Relaxed structures: ZrSeS on BiOI

In the stack, the two sheets are strained by up to about 3% to share a cell.

The stack (Bi24I24O24S15Se15Zr15), relaxed in r2SCAN+rVV10:
117
Lattice="11.24 0 0 -5.62 16.5467 0 0 0 26.7049" pbc="T T F"
I 4.215 1.379 6.96
I 9.835 1.379 6.959
I 1.405 4.137 6.96
I 7.025 4.137 6.959
I -1.405 6.896 6.96
I 4.215 6.895 6.96
I 1.405 9.652 6.961
I 7.025 9.653 6.961
I -1.405 12.409 6.961
I 4.215 12.409 6.96
I -4.215 15.167 6.96
I 1.405 15.167 6.96
Bi 1.405 1.379 8.836
Bi 7.025 1.379 8.835
Bi -1.405 4.135 8.835
Bi 4.215 4.136 8.837
Bi 1.405 6.893 8.836
Bi 7.025 6.893 8.836
Bi -1.405 9.65 8.836
Bi 4.215 9.654 8.836
Bi -4.215 12.411 8.836
Bi 1.405 12.412 8.836
Bi -1.405 15.168 8.837
Bi 4.215 15.17 8.835
O 2.809 0 10.076
O 5.622 0 10.076
O 8.431 -0.001 10.077
O 11.239 -0.001 10.077
O -0.001 2.759 10.076
O 2.809 2.757 10.075
O 5.622 2.757 10.076
O 8.431 2.758 10.077
O -0.002 5.516 10.078
O 2.809 5.516 10.077
O 5.621 5.517 10.078
O 8.431 5.516 10.078
O -2.811 8.275 10.08
O 0 8.274 10.08
O 2.81 8.273 10.08
O 5.621 8.273 10.08
O -2.81 11.032 10.081
O 0 11.031 10.081
O 2.81 11.03 10.081
O 5.62 11.03 10.081
O -2.811 13.788 10.079
O 0.001 13.788 10.079
O 2.812 13.788 10.08
O 5.619 13.788 10.079
Bi 4.216 1.379 11.316
Bi 9.834 1.379 11.323
Bi 1.402 4.137 11.319
Bi 7.028 4.137 11.32
Bi -1.405 6.893 11.322
Bi 4.215 6.897 11.319
Bi 1.405 9.653 11.321
Bi 7.025 9.652 11.322
Bi -1.405 12.408 11.32
Bi 4.215 12.411 11.323
Bi -4.218 15.167 11.32
Bi 1.408 15.168 11.321
I 1.391 1.381 13.182
I 7.039 1.381 13.191
I 4.219 4.125 13.175
I 9.832 4.136 13.204
I 1.398 6.883 13.198
I 7.032 6.888 13.202
I 4.215 9.64 13.208
I -1.405 9.66 13.208
I 1.411 12.414 13.208
I 7.019 12.419 13.203
I -1.402 15.182 13.181
I 4.212 15.171 13.209
S 2.192 1.283 16.738
S 5.921 1.284 16.73
S 9.678 1.28 16.704
S 0.314 4.595 16.716
S 4.054 4.601 16.741
S 7.797 4.593 16.711
S -1.565 7.9 16.713
S 2.187 7.914 16.724
S 5.924 7.91 16.72
S -3.435 11.206 16.722
S 0.31 11.209 16.719
S 4.057 11.217 16.715
S -1.563 14.512 16.74
S 2.181 14.521 16.712
S 5.934 14.519 16.715
Zr 0.31 0.163 18.082
Zr 4.057 0.165 18.096
Zr 7.804 0.164 18.078
Zr 2.184 3.479 18.092
Zr 5.931 3.478 18.088
Zr 9.676 3.475 18.074
Zr 0.31 6.788 18.081
Zr 4.057 6.793 18.09
Zr 7.803 6.787 18.079
Zr -1.563 10.093 18.083
Zr 2.184 10.097 18.083
Zr 5.93 10.095 18.083
Zr -3.438 13.401 18.091
Zr 0.311 13.401 18.088
Zr 4.056 13.404 18.079
Se 0.304 2.368 19.679
Se 4.057 2.37 19.688
Se 7.806 2.368 19.677
Se -1.565 5.677 19.676
Se 2.179 5.683 19.685
Se 5.933 5.682 19.684
Se 0.31 8.986 19.682
Se 4.057 8.992 19.686
Se 7.803 8.984 19.681
Se -1.561 12.29 19.685
Se 2.188 12.298 19.684
Se 5.928 12.296 19.683
Se -3.443 15.604 19.687
Se 0.315 15.605 19.685
Se 4.055 15.608 19.68
